Relaxed structures from a DFT study of Cd on Zr's site at the I2 stacking fault on (0001) in Zr (P63/mmc)

They can include metastable forms and reference structures, such as a clean host or a free molecule. Learned potentials proposed many of the starting structures, and made any amorphous part.

A guest at one site (CdZr119), relaxed in r2SCAN:
120
Lattice="9.7341 -5.62 0 0 11.24 0 -1.6224 -0.9367 25.819" pbc="T T T"
Zr 6.486 -3.747 2.552
Zr 1.615 -0.934 2.565
Zr 4.867 -0.938 2.56
Zr 8.109 -0.936 2.559
Zr -0.001 1.865 2.565
Zr 3.245 1.873 2.551
Zr 6.486 1.871 2.559
Zr 1.621 4.684 2.56
Zr 4.863 4.682 2.559
Zr 8.115 4.685 2.565
Zr -0.002 7.49 2.552
Zr 3.244 7.491 2.559
Zr 4.857 -2.806 5.127
Zr 8.111 -2.811 5.128
Zr 3.243 0 5.129
Zr 6.488 -0.001 5.146
Zr 1.621 2.808 5.129
Zr 4.874 2.814 5.128
Zr 8.11 2.81 5.129
Zr -0.002 5.61 5.127
Zr 3.243 5.619 5.146
Zr 6.488 5.619 5.129
Zr 1.621 8.43 5.128
Zr -0.002 -0.001 5.175
Zr 6.461 -3.736 7.686
Zr 8.109 -0.957 7.726
Zr 1.596 -0.929 7.712
Zr 4.845 -0.935 7.727
Zr -0.006 1.847 7.712
Zr 3.264 1.884 7.687
Zr 6.498 1.882 7.727
Zr 1.613 4.663 7.727
Zr 4.878 4.686 7.727
Zr 8.126 4.691 7.713
Zr -0.005 7.464 7.686
Zr 3.226 7.501 7.726
Zr 4.875 -2.822 10.306
Zr 8.113 -2.82 10.304
Cd -0.003 -0.002 10.313
Zr 3.226 -0.007 10.304
Zr 6.482 -0.004 10.303
Zr 1.607 2.797 10.304
Zr 4.848 2.799 10.306
Zr 8.111 2.819 10.305
Zr -0.007 5.632 10.306
Zr 3.238 5.616 10.303
Zr 6.497 5.615 10.305
Zr 1.614 8.436 10.304
Zr 8.116 -4.679 12.9
Zr 3.288 -1.891 12.917
Zr 6.515 -1.873 12.886
Zr 1.631 0.942 12.9
Zr 4.86 0.925 12.886
Zr 8.112 0.959 12.885
Zr 3.231 3.747 12.886
Zr 6.457 3.728 12.919
Zr 0.007 3.793 12.917
Zr 4.887 6.546 12.885
Zr 1.635 6.579 12.886
Zr 0.006 9.368 12.9
Zr 6.504 -3.749 15.466
Zr 1.623 -0.932 15.471
Zr 4.878 -0.934 15.485
Zr 8.115 -0.928 15.485
Zr 0.005 1.872 15.471
Zr 3.241 1.871 15.467
Zr 6.491 1.871 15.485
Zr 1.631 4.692 15.485
Zr 4.866 4.686 15.485
Zr 8.12 4.688 15.472
Zr 0.005 7.507 15.466
Zr 3.254 7.492 15.485
Zr 8.116 -4.683 18.063
Zr 3.246 -1.871 18.072
Zr 6.491 -1.874 18.065
Zr 1.624 0.938 18.063
Zr 4.869 0.94 18.066
Zr 8.115 0.939 18.065
Zr 0.003 3.747 18.072
Zr 3.248 3.746 18.066
Zr 6.494 3.749 18.072
Zr 1.623 6.559 18.065
Zr 4.87 6.559 18.065
Zr 0.003 9.37 18.063
Zr 6.49 -3.746 20.638
Zr 1.624 -0.936 20.642
Zr 4.868 -0.936 20.641
Zr 8.113 -0.937 20.64
Zr 0.001 1.874 20.642
Zr 3.246 1.874 20.639
Zr 6.49 1.874 20.64
Zr 1.623 4.684 20.641
Zr 4.868 4.683 20.64
Zr 8.113 4.684 20.644
Zr 0 7.494 20.638
Zr 3.245 7.494 20.64
Zr 8.111 -4.683 23.221
Zr 3.245 -1.872 23.222
Zr 6.488 -1.875 23.22
Zr 1.621 0.936 23.218
Zr 4.868 0.936 23.22
Zr 8.111 0.937 23.218
Zr 0.001 3.746 23.222
Zr 3.244 3.748 23.22
Zr 6.488 3.746 23.225
Zr 1.62 6.556 23.22
Zr 4.867 6.556 23.218
Zr 0 9.366 23.221
Zr 6.49 -3.747 25.797
Zr -1.622 -0.936 25.798
Zr 1.623 -0.937 25.798
Zr 4.868 -0.936 25.802
Zr 8.112 -0.937 25.795
Zr 0 1.874 25.798
Zr 3.246 1.874 25.794
Zr 6.489 1.873 25.799
Zr 1.623 4.684 25.802
Zr 4.867 4.683 25.799
Zr 0 7.494 25.797
Zr 3.245 7.493 25.795

A guest at one site (CdZr119), relaxed in r2SCAN:
120
Lattice="9.7341 -5.62 0 0 11.24 0 -1.6224 -0.9367 25.819" pbc="T T T"
Zr 6.49 -3.747 2.564
Zr 1.631 -0.93 2.556
Zr 4.856 -0.93 2.555
Zr 8.116 -0.94 2.559
Zr 0.01 1.877 2.556
Zr 3.243 1.872 2.623
Zr 6.479 1.876 2.555
Zr 1.623 4.671 2.555
Zr 4.864 4.673 2.555
Zr 8.104 4.679 2.559
Zr 0 7.494 2.564
Zr 3.244 7.499 2.559
Zr 4.873 -2.791 5.127
Zr 8.124 -2.828 5.128
Zr -0.03 -0.017 5.106
Zr 6.513 -0.018 5.108
Zr 8.095 2.791 5.128
Zr 0.019 5.616 5.127
Zr 3.241 5.649 5.108
Zr 6.464 5.615 5.128
Zr 1.613 8.45 5.128
Zr 3.242 0.009 5.156
Zr 1.629 2.803 5.156
Zr 4.856 2.803 5.155
Zr 6.484 -3.749 7.723
Zr 8.154 -0.966 7.722
Zr 1.572 -0.908 7.714
Zr 4.908 -0.91 7.713
Zr 0 1.815 7.714
Zr 6.478 1.814 7.713
Cd 3.24 1.871 7.73
Zr 1.666 4.706 7.713
Zr 4.81 4.703 7.713
Zr 8.059 4.653 7.721
Zr -0.005 7.49 7.723
Zr 3.241 7.545 7.722
Zr 4.874 -2.793 10.309
Zr 8.118 -2.833 10.308
Zr -0.04 -0.023 10.32
Zr 3.24 -0.004 10.281
Zr 6.519 -0.024 10.321
Zr 1.617 2.808 10.281
Zr 4.864 2.808 10.281
Zr 8.094 2.786 10.308
Zr 0.018 5.617 10.309
Zr 6.46 5.617 10.308
Zr 3.239 5.657 10.321
Zr 1.606 8.447 10.308
Zr 8.113 -4.679 12.903
Zr 3.249 -1.857 12.87
Zr 6.495 -1.873 12.905
Zr 1.633 0.943 12.867
Zr 4.864 0.942 12.868
Zr 8.119 0.94 12.904
Zr 0.017 3.742 12.87
Zr 3.248 3.741 12.868
Zr 6.482 3.742 12.87
Zr 1.625 6.561 12.905
Zr 4.874 6.561 12.904
Zr 0.004 9.366 12.903
Zr 6.494 -3.744 15.494
Zr 1.628 -0.931 15.472
Zr 4.871 -0.931 15.473
Zr 8.123 -0.937 15.482
Zr 0.008 1.875 15.472
Zr 3.249 1.876 15.467
Zr 6.491 1.876 15.472
Zr 1.63 4.684 15.473
Zr 4.87 4.684 15.472
Zr 8.11 4.683 15.481
Zr 0.004 7.496 15.494
Zr 3.25 7.503 15.482
Zr 8.116 -4.682 18.068
Zr 3.246 -1.871 18.065
Zr 6.49 -1.871 18.07
Zr 1.624 0.938 18.064
Zr 4.868 0.938 18.063
Zr 8.111 0.938 18.07
Zr 0.003 3.747 18.065
Zr 3.247 3.747 18.063
Zr 6.491 3.747 18.065
Zr 1.625 6.556 18.07
Zr 4.867 6.555 18.07
Zr 0.004 9.37 18.068
Zr 6.491 -3.747 20.644
Zr 1.625 -0.934 20.642
Zr 4.867 -0.934 20.639
Zr 8.116 -0.937 20.642
Zr 0.003 1.875 20.642
Zr 3.247 1.875 20.642
Zr 6.489 1.873 20.64
Zr 1.625 4.682 20.639
Zr 4.866 4.684 20.64
Zr 8.114 4.685 20.639
Zr 0 7.495 20.644
Zr 3.247 7.497 20.642
Zr 8.114 -4.683 23.222
Zr 3.243 -1.872 23.222
Zr 6.488 -1.873 23.22
Zr 1.624 0.938 23.223
Zr 4.867 0.938 23.223
Zr 8.111 0.937 23.225
Zr 0 3.744 23.222
Zr 3.246 3.746 23.223
Zr 6.491 3.748 23.218
Zr 1.622 6.556 23.22
Zr 4.867 6.556 23.225
Zr 0.002 9.368 23.222
Zr 6.491 -3.744 25.799
Zr 1.623 -0.926 25.808
Zr 4.87 -0.938 25.796
Zr 8.111 -0.938 25.799
Zr 0.01 1.868 25.808
Zr 3.236 1.869 25.81
Zr 6.49 1.877 25.8
Zr 1.623 4.686 25.796
Zr 4.87 4.682 25.8
Zr 8.109 4.682 25.796
Zr 0.003 7.493 25.799
Zr 3.243 7.493 25.799

A guest at one site (CdZr119), relaxed in r2SCAN:
120
Lattice="9.7341 -5.62 0 0 11.24 0 -1.6224 -0.9367 25.819" pbc="T T T"
Zr 6.487 -3.747 2.557
Zr 8.138 -0.952 2.557
Zr 1.595 -0.9 2.558
Zr 4.891 -0.901 2.557
Zr 0.018 1.831 2.558
Zr 6.467 1.831 2.558
Cd 3.242 1.872 2.553
Zr 1.665 4.687 2.557
Zr 4.819 4.685 2.558
Zr 8.082 4.666 2.556
Zr -0.001 7.492 2.557
Zr 3.244 7.524 2.557
Zr 4.87 -2.785 5.129
Zr 8.13 -2.83 5.128
Zr 3.241 0.009 5.112
Zr 1.629 2.802 5.112
Zr 4.855 2.803 5.112
Zr 8.088 2.789 5.128
Zr 0.023 5.61 5.129
Zr 6.46 5.61 5.128
Zr 1.614 8.455 5.128
Zr -0.026 -0.015 5.151
Zr 6.508 -0.015 5.151
Zr 3.241 5.644 5.151
Zr 6.484 -3.75 7.705
Zr 1.625 -0.932 7.721
Zr 4.85 -0.932 7.722
Zr 8.105 -0.94 7.714
Zr 0.006 1.874 7.721
Zr 3.239 1.87 7.653
Zr 6.473 1.874 7.721
Zr 1.618 4.666 7.722
Zr 4.859 4.668 7.721
Zr 8.104 4.679 7.713
Zr -0.006 7.49 7.705
Zr 3.238 7.49 7.714
Zr 4.861 -2.819 10.299
Zr 8.101 -2.81 10.299
Zr -0.007 -0.004 10.31
Zr 3.239 0.003 10.294
Zr 6.486 -0.005 10.309
Zr 1.622 2.803 10.294
Zr 4.857 2.804 10.294
Zr 8.112 2.809 10.299
Zr -0.011 5.62 10.299
Zr 3.239 5.619 10.309
Zr 6.489 5.62 10.299
Zr 1.617 8.421 10.299
Zr 8.117 -4.678 12.893
Zr 3.25 -1.869 12.888
Zr 6.496 -1.871 12.894
Zr 1.629 0.941 12.895
Zr 4.873 0.941 12.892
Zr 8.12 0.94 12.895
Zr 0.007 3.749 12.888
Zr 3.252 3.75 12.892
Zr 6.496 3.75 12.889
Zr 1.628 6.561 12.894
Zr 4.874 6.562 12.895
Zr 0.007 9.369 12.893
Zr 6.497 -3.745 15.484
Zr 1.63 -0.934 15.483
Zr 4.871 -0.932 15.479
Zr 8.121 -0.933 15.481
Zr 0.006 1.878 15.483
Zr 3.252 1.878 15.485
Zr 6.495 1.876 15.48
Zr 1.629 4.685 15.479
Zr 4.872 4.687 15.48
Zr 8.119 4.688 15.479
Zr 0.005 7.499 15.484
Zr 3.253 7.5 15.481
Zr 8.116 -4.682 18.072
Zr 3.246 -1.871 18.07
Zr 6.492 -1.871 18.066
Zr 1.626 0.939 18.071
Zr 4.87 0.939 18.072
Zr 8.114 0.939 18.074
Zr 0.002 3.747 18.07
Zr 3.248 3.748 18.072
Zr 6.493 3.749 18.065
Zr 1.625 6.558 18.066
Zr 4.87 6.558 18.074
Zr 0.003 9.37 18.072
Zr 6.491 -3.741 20.645
Zr 4.873 -0.939 20.639
Zr 8.109 -0.937 20.645
Zr 6.492 1.879 20.645
Zr 1.624 4.689 20.639
Zr 4.873 4.683 20.645
Zr 8.109 4.682 20.64
Zr 0.005 7.492 20.645
Zr 3.243 7.491 20.645
Zr 1.623 -0.926 20.652
Zr 0.01 1.869 20.652
Zr 3.238 1.869 20.653
Zr 8.121 -4.68 23.217
Zr 3.236 -1.867 23.216
Zr 6.494 -1.876 23.226
Zr 4.859 0.94 23.216
Zr 8.112 0.938 23.23
Zr 0.001 3.736 23.216
Zr 3.243 3.738 23.216
Zr 6.483 3.743 23.226
Zr 1.622 6.562 23.226
Zr 4.868 6.557 23.23
Zr 0.007 9.373 23.217
Zr 1.622 0.936 23.284
Zr 6.51 -3.767 25.799
Zr 3.253 -3.719 25.797
Zr 1.621 -0.928 25.812
Zr 4.886 -0.949 25.777
Zr 0.007 1.868 25.812
Zr 3.236 1.868 25.812
Zr 6.469 1.852 25.799
Zr -1.595 4.677 25.797
Zr 1.621 4.705 25.777
Zr 4.838 4.676 25.799
Zr 8.09 4.671 25.777
Zr -0.008 7.521 25.799

A guest at one site (CdZr119), relaxed in r2SCAN:
120
Lattice="9.7341 -5.62 0 0 11.24 0 -1.6224 -0.9367 25.819" pbc="T T T"
Zr 1.615 -0.932 2.541
Zr 0 1.865 2.541
Zr 8.119 4.687 2.541
Zr 6.469 -3.735 2.577
Zr 8.104 -0.963 2.556
Zr 4.846 -0.918 2.555
Zr 3.265 1.885 2.577
Zr 6.515 1.881 2.555
Zr 1.628 4.656 2.555
Zr 4.886 4.702 2.555
Zr 0 7.47 2.577
Zr 3.218 7.5 2.556
Zr 4.861 -2.809 5.125
Zr 8.117 -2.817 5.133
Zr -0.002 -0.001 5.066
Zr 3.234 -0.004 5.133
Zr 6.487 -0.001 5.122
Zr 1.613 2.803 5.133
Zr 4.87 2.812 5.125
Zr 8.111 2.817 5.133
Zr -0.002 5.614 5.125
Zr 3.243 5.618 5.122
Zr 6.495 5.616 5.133
Zr 1.619 8.438 5.133
Zr 6.479 -3.746 7.72
Zr 1.61 -0.935 7.706
Zr 4.864 -0.946 7.715
Zr 8.11 -0.934 7.715
Zr -0.005 1.861 7.706
Zr 3.246 1.874 7.718
Zr 6.477 1.87 7.715
Zr 1.613 4.685 7.715
Zr 4.858 4.674 7.715
Zr 8.115 4.685 7.704
Zr -0.005 7.484 7.72
Zr 3.246 7.49 7.715
Zr 4.862 -2.814 10.308
Zr 8.107 -2.813 10.302
Zr -0.008 -0.005 10.3
Zr 3.239 -0.004 10.3
Zr 6.484 -0.004 10.3
Zr 1.616 2.807 10.3
Zr 4.859 2.805 10.308
Zr 8.105 2.806 10.301
Zr -0.006 5.618 10.308
Zr 3.238 5.617 10.3
Zr 6.483 5.616 10.301
Zr 1.618 8.428 10.302
Zr 8.116 -4.681 12.894
Zr 3.249 -1.869 12.895
Zr 6.496 -1.871 12.895
Zr 1.625 0.938 12.889
Zr 4.872 0.937 12.893
Zr 8.116 0.942 12.893
Zr 0.006 3.749 12.895
Zr 6.495 3.75 12.897
Zr 3.247 3.751 12.893
Zr 1.628 6.561 12.895
Zr 4.874 6.557 12.893
Zr 0.004 9.37 12.894
Zr 6.495 -3.744 15.483
Zr 1.626 -0.934 15.482
Zr 4.872 -0.933 15.487
Zr 8.118 -0.933 15.479
Zr 0.005 1.875 15.482
Zr 3.249 1.876 15.478
Zr 6.493 1.875 15.484
Zr 1.629 4.686 15.487
Zr 4.87 4.685 15.484
Zr 8.115 4.685 15.482
Zr 0.005 7.497 15.483
Zr 3.251 7.497 15.479
Zr 8.114 -4.693 18.079
Zr 3.247 -1.877 18.072
Zr 6.495 -1.87 18.071
Zr 1.629 0.94 18.066
Zr 4.864 0.939 18.073
Zr 8.113 0.933 18.067
Zr 3.245 3.742 18.073
Zr -0.002 3.75 18.072
Zr 6.5 3.753 18.08
Zr 1.628 6.559 18.071
Zr 4.864 6.56 18.067
Zr -0.007 9.373 18.079
Zr 6.499 -3.752 20.638
Zr 1.615 -0.939 20.638
Zr 8.113 -0.94 20.646
Zr -0.006 1.868 20.638
Zr 3.251 1.877 20.648
Zr 6.492 1.884 20.638
Zr 4.878 4.681 20.638
Zr 0 7.505 20.638
Zr 3.242 7.496 20.646
Zr 4.868 -0.937 20.65
Zr 1.623 4.684 20.65
Zr 8.115 4.685 20.705
Zr 8.112 -4.693 23.238
Zr 3.226 -1.854 23.222
Zr 6.482 -1.9 23.222
Zr 1.642 0.948 23.2
Zr 4.895 0.944 23.223
Zr 8.113 0.914 23.201
Zr 0.008 3.72 23.222
Zr 3.265 3.767 23.223
Zr 6.498 3.752 23.237
Zr 1.596 6.563 23.222
Zr 4.848 6.569 23.201
Zr -0.008 9.372 23.238
Zr 6.465 -3.784 25.797
Zr 8.111 -0.968 25.796
Cd -1.622 -0.936 25.8
Zr 1.602 -0.896 25.796
Zr 4.867 -0.937 25.797
Zr 0.025 1.836 25.796
Zr 3.272 1.889 25.796
Zr 6.535 1.872 25.796
Zr 1.622 4.684 25.797
Zr 4.889 4.724 25.796
Zr -0.044 7.491 25.797
Zr 3.218 7.509 25.796
